Relaxed structures: I4/mcm Mo5Si3(100) on Pnma NiSi(001)

1 cell of Mo5Si3(100) on 3 of NiSi(001), with [001] along [100]; the film is strained by +4.4% and +3.6% in the plane and −2.2% along its normal. The learned potential PET-MAD placed the film on the substrate, for up to three pairs of terminations. DFT then relaxed up to 6 Å on each side of the interface, with the rest of the substrate held and the rest of the film rigid, and the same atoms of each slab alone.

The strained slab of I4/mcm Mo5Si3(100) alone (30 Mo and 18 Si atoms), relaxed in r2SCAN+rVV10:
48
Lattice="0 5.109 0 -9.9855 0 0 0 0 25.92" pbc="T T F"
Mo -3.703 0.793 6.574
Mo -9.274 3.35 6.574
Si -1.502 2.081 6.692
Si -1.491 4.637 6.686
Mo -6.493 2.085 7.075
Mo -6.484 4.641 7.078
Mo -9.245 0.809 7.622
Mo -3.732 3.364 7.623
Si -4.888 0.822 8.628
Si -8.089 3.368 8.628
Mo -2.27 0.798 8.919
Mo -0.722 3.363 8.918
Mo -7.34 0.81 9.531
Mo -5.639 3.362 9.531
Si -9.857 0.794 10.038
Si -3.12 3.375 10.039
Mo -4.23 0.806 10.964
Mo -8.749 3.368 10.964
Si -6.493 2.086 11.614
Mo -1.492 2.086 11.6
Si -6.491 4.641 11.613
Mo -1.495 4.64 11.63
Mo -8.732 0.805 12.317
Mo -4.248 3.361 12.315
Si -3.161 0.852 13.189
Si -9.815 3.315 13.191
Mo -5.707 0.806 13.739
Mo -7.27 3.36 13.742
Mo -0.712 0.805 14.198
Mo -2.281 3.365 14.194
Si -8.14 0.797 14.721
Si -4.837 3.368 14.72
Mo -3.798 0.805 15.627
Mo -9.188 3.365 15.63
Mo -6.489 2.081 16.333
Si -1.499 2.092 16.273
Mo -6.492 4.634 16.34
Si -1.503 4.647 16.276
Mo -9.214 0.811 16.991
Mo -3.77 3.359 16.993
Si -4.827 0.788 18.023
Si -8.154 3.348 18.023
Mo -2.223 0.825 18.327
Mo -0.78 3.375 18.329
Mo -7.386 0.789 18.694
Mo -5.595 3.328 18.697
Si -9.898 0.802 19.409
Si -3.084 3.401 19.411

The interface (30 Mo, 30 Ni and 48 Si atoms), relaxed in r2SCAN+rVV10:
108
Lattice="0 5.109 0 -9.9855 0 0 0 0 40.32" pbc="T T F"
Si -7.488 0.936 6.844
Si -4.159 0.936 6.844
Si -0.831 0.936 6.844
Ni -9.154 2.421 7.261
Ni -5.825 2.421 7.261
Ni -2.497 2.421 7.261
Ni -9.153 5.022 7.923
Ni -5.824 5.022 7.923
Ni -2.496 5.022 7.923
Si -7.489 3.463 8.398
Si -4.161 3.463 8.398
Si -0.832 3.463 8.398
Si -9.153 1.612 9.416
Si -5.825 1.612 9.416
Si -2.496 1.612 9.416
Ni -7.489 0.024 9.971
Ni -4.161 0.024 9.971
Ni -0.832 0.024 9.971
Ni -7.489 2.599 10.631
Ni -4.161 2.599 10.631
Ni -0.832 2.599 10.631
Si -9.153 4.193 11.228
Si -5.824 4.193 11.228
Si -2.496 4.193 11.228
Si -7.489 0.914 12.143
Si -4.161 0.914 12.143
Si -0.832 0.914 12.143
Ni -9.153 2.513 12.731
Ni -5.825 2.513 12.731
Ni -2.496 2.513 12.731
Ni -9.153 5.068 13.414
Ni -5.825 5.068 13.414
Ni -2.496 5.068 13.414
Si -7.489 3.469 14.002
Si -4.161 3.469 14.002
Si -0.832 3.469 14.002
Si -5.819 1.639 14.926
Si -2.517 1.629 14.923
Si -9.128 1.636 14.974
Ni -7.457 0.025 15.541
Ni -4.186 0.042 15.511
Ni -0.826 0.042 15.498
Ni -7.431 2.579 16.217
Ni -4.158 2.604 16.189
Ni -0.878 2.584 16.165
Si -9.148 4.157 16.735
Si -2.506 4.221 16.783
Si -5.814 4.211 16.887
Si -4.19 0.907 17.702
Si -0.839 0.898 17.712
Si -7.374 1.066 17.968
Ni -9.26 2.508 18.23
Ni -2.55 2.532 18.279
Ni -5.62 2.551 18.405
Ni -9.09 4.994 18.846
Ni -2.556 5.067 18.935
Ni -5.71 5.042 19.122
Si -7.523 3.412 19.351
Si -0.877 3.58 19.68
Si -3.981 3.638 20.048
Si -2.528 1.775 20.393
Si -9.872 0.56 20.75
Mo -6.017 2.356 21.054
Mo -7.389 5.104 21.269
Mo -2.265 4.908 21.733
Mo -0.754 2.459 21.927
Si -8.288 2.528 22.049
Si -4.89 5.076 21.961
Mo -3.846 2.416 22.624
Mo -9.343 4.996 23.102
Mo -6.524 3.743 23.634
Mo -6.604 1.192 23.688
Si -1.626 1.139 23.777
Si -1.626 3.726 23.825
Mo -3.878 5.004 24.344
Mo -9.248 2.45 24.455
Si -4.862 2.442 25.183
Si -8.184 4.965 25.294
Mo -2.351 2.446 25.837
Mo -0.788 5.002 25.833
Mo -7.348 2.452 26.289
Mo -5.779 5.001 26.292
Si -9.892 2.405 26.841
Si -3.232 5.042 26.842
Mo -4.322 2.45 27.716
Mo -8.809 5 27.715
Si -6.565 1.173 28.416
Mo -1.57 1.172 28.433
Si -6.567 3.726 28.417
Mo -1.566 3.727 28.403
Mo -8.813 2.448 29.088
Mo -4.316 4.999 29.088
Si -3.219 2.463 30.016
Si -9.905 4.988 30.02
Mo -5.754 2.449 30.507
Mo -7.371 5.003 30.509
Mo -0.836 2.446 31.078
Mo -2.307 4.994 31.072
Si -8.191 2.452 31.436
Si -4.931 5.006 31.435
Mo -3.793 2.448 32.452
Mo -9.335 5 32.457
Mo -6.564 1.168 32.961
Mo -6.564 3.732 32.961
Si -1.576 1.163 33.263
Si -1.568 3.721 33.266
Mo -9.277 2.426 33.519
Mo -3.853 4.982 33.522

The strained slab of I4/mcm Mo5Si3(100) alone (30 Mo and 18 Si atoms), relaxed in r2SCAN+rVV10:
48
Lattice="0 5.109 0 -9.9855 0 0 0 0 25.92" pbc="T T F"
Si -3.119 2.444 6.512
Si -0.002 4.999 6.513
Mo -5.631 2.435 7.209
Mo -7.474 4.992 7.213
Mo -0.814 2.443 7.595
Mo -2.308 4.997 7.593
Si -8.201 2.436 7.888
Si -4.904 4.988 7.89
Mo -3.82 2.44 8.938
Mo -9.288 4.997 8.938
Mo -6.554 1.158 9.563
Si -1.562 1.163 9.627
Mo -6.553 3.712 9.56
Si -1.562 3.717 9.628
Mo -9.262 2.438 10.285
Mo -3.845 4.996 10.287
Si -4.916 2.445 11.18
Si -8.191 4.989 11.18
Mo -2.342 2.434 11.719
Mo -0.779 4.99 11.715
Mo -7.339 2.44 12.171
Mo -5.77 4.989 12.175
Si -9.883 2.393 12.723
Si -3.223 5.03 12.725
Mo -4.314 2.438 13.598
Mo -8.8 4.987 13.597
Si -6.556 1.161 14.298
Mo -1.561 1.159 14.315
Si -6.558 3.714 14.3
Mo -1.557 3.714 14.285
Mo -8.804 2.436 14.971
Mo -4.307 4.987 14.97
Si -3.21 2.451 15.898
Si -9.896 4.976 15.902
Mo -5.745 2.437 16.389
Mo -7.362 4.991 16.391
Mo -0.827 2.434 16.96
Mo -2.298 4.982 16.954
Si -8.182 2.44 17.318
Si -4.923 4.994 17.317
Mo -3.784 2.436 18.334
Mo -9.326 4.988 18.34
Mo -6.555 1.155 18.843
Mo -6.555 3.72 18.843
Si -1.567 1.15 19.145
Si -1.559 3.709 19.148
Mo -9.268 2.414 19.401
Mo -3.844 4.97 19.404

The interface (30 Mo, 30 Ni and 48 Si atoms), relaxed in r2SCAN+rVV10:
108
Lattice="0 5.109 0 -9.9855 0 0 0 0 40.96" pbc="T T F"
Si -7.488 0.936 6.725
Si -4.159 0.936 6.725
Si -0.831 0.936 6.725
Ni -9.154 2.421 7.142
Ni -5.825 2.421 7.142
Ni -2.497 2.421 7.142
Ni -9.153 5.022 7.804
Ni -5.824 5.022 7.804
Ni -2.496 5.022 7.804
Si -7.489 3.463 8.279
Si -4.161 3.463 8.279
Si -0.832 3.463 8.279
Si -9.153 1.612 9.297
Si -5.825 1.612 9.297
Si -2.496 1.612 9.297
Ni -7.489 0.024 9.852
Ni -4.161 0.024 9.852
Ni -0.832 0.024 9.852
Ni -7.489 2.599 10.512
Ni -4.161 2.599 10.512
Ni -0.832 2.599 10.512
Si -9.153 4.193 11.109
Si -5.824 4.193 11.109
Si -2.496 4.193 11.109
Si -7.489 0.914 12.024
Si -4.161 0.914 12.024
Si -0.832 0.914 12.024
Ni -9.153 2.513 12.612
Ni -5.825 2.513 12.612
Ni -2.496 2.513 12.612
Ni -9.153 5.068 13.295
Ni -5.825 5.068 13.295
Ni -2.496 5.068 13.295
Si -7.489 3.469 13.883
Si -4.161 3.469 13.883
Si -0.832 3.469 13.883
Si -9.151 1.644 14.795
Si -5.848 1.629 14.836
Si -2.513 1.645 14.802
Ni -7.545 0.028 15.422
Ni -4.151 0.04 15.432
Ni -0.828 0.04 15.366
Ni -0.824 2.584 16.032
Ni -7.522 2.564 16.1
Ni -4.179 2.605 16.069
Si -5.882 4.183 16.627
Si -9.175 4.148 16.713
Si -2.459 4.193 16.685
Si -0.777 0.866 17.517
Si -4.094 0.959 17.63
Si -7.696 0.939 17.77
Ni -2.367 2.403 18.037
Ni -5.909 2.539 18.167
Ni -9.312 2.489 18.26
Ni -5.875 0.033 18.678
Si -3.977 3.709 18.811
Ni -9.431 4.899 18.919
Ni -2.056 4.903 19.074
Si -7.663 3.606 19.416
Si -0.995 2.837 19.833
Mo -3.995 1.376 20.179
Mo -5.515 3.704 20.669
Si -2.888 4.05 21.146
Si -6.264 1.129 21.177
Mo -1.845 1.486 21.898
Mo -7.513 3.954 22.132
Si -9.697 0.127 22.53
Si -9.655 2.662 22.557
Mo -4.561 0.063 22.816
Mo -4.567 2.591 22.792
Mo -7.427 1.37 23.409
Mo -1.87 3.948 23.45
Si -2.884 1.361 24.283
Si -6.288 3.873 24.311
Mo -0.344 1.383 24.78
Mo -8.897 3.954 24.815
Mo -5.426 1.362 25.305
Mo -3.817 3.905 25.344
Si -7.972 1.36 25.84
Si -1.279 3.929 25.854
Mo -2.388 1.364 26.705
Mo -6.874 3.913 26.704
Mo -9.621 0.085 27.422
Si -4.631 0.086 27.405
Mo -9.617 2.64 27.392
Si -4.633 2.639 27.407
Mo -6.872 1.359 28.109
Mo -2.388 3.915 28.107
Si -1.301 1.406 28.981
Si -7.955 3.869 28.984
Mo -3.828 1.364 29.507
Mo -5.43 3.914 29.509
Mo -8.911 1.355 30.033
Mo -0.351 3.917 30.028
Si -6.302 1.359 30.477
Si -2.955 3.915 30.476
Mo -1.855 1.365 31.441
Mo -7.412 3.917 31.444
Mo -4.628 0.082 32.05
Mo -4.629 2.637 32.052
Si -9.629 0.083 32.281
Si -9.622 2.639 32.276
Mo -7.304 1.35 32.733
Mo -1.957 3.912 32.733
Si -2.919 1.352 33.73
Si -6.343 3.912 33.732
Mo -5.352 1.363 34.318
Mo -3.908 3.918 34.319

The strained slab of I4/mcm Mo5Si3(100) alone (30 Mo and 18 Si atoms), relaxed in r2SCAN+rVV10:
48
Lattice="0 5.109 0 -9.9855 0 0 0 0 26.88" pbc="T T F"
Mo -3.877 1.366 6.578
Mo -5.495 3.921 6.577
Si -6.39 1.364 7.054
Si -2.982 3.921 7.056
Mo -1.985 1.365 8.161
Mo -7.388 3.92 8.161
Si -9.679 0.088 8.566
Si -9.68 2.643 8.559
Mo -4.686 0.088 8.769
Mo -4.686 2.642 8.767
Mo -7.443 1.366 9.422
Mo -1.931 3.92 9.425
Si -3.045 1.37 10.365
Si -6.327 3.916 10.365
Mo -0.422 1.371 10.837
Mo -8.949 3.915 10.835
Mo -5.496 1.365 11.351
Mo -3.875 3.92 11.352
Si -8.03 1.346 11.865
Si -1.339 3.937 11.867
Mo -2.444 1.368 12.74
Mo -6.931 3.917 12.739
Si -4.687 0.09 13.44
Mo -9.674 2.644 13.428
Si -4.689 2.644 13.442
Mo -9.677 0.089 13.457
Mo -6.928 1.363 14.144
Mo -2.445 3.919 14.142
Si -1.357 1.41 15.016
Si -8.011 3.873 15.019
Mo -3.884 1.368 15.542
Mo -5.486 3.918 15.544
Mo -8.967 1.359 16.068
Mo -0.408 3.921 16.063
Si -6.358 1.363 16.513
Si -3.012 3.919 16.511
Mo -1.911 1.369 17.476
Mo -7.469 3.921 17.479
Mo -4.684 0.086 18.085
Mo -4.685 2.641 18.087
Si -9.685 0.087 18.316
Si -9.679 2.643 18.311
Mo -7.36 1.354 18.768
Mo -2.013 3.916 18.768
Si -2.976 1.357 19.765
Si -6.399 3.916 19.767
Mo -5.408 1.367 20.353
Mo -3.964 3.922 20.354
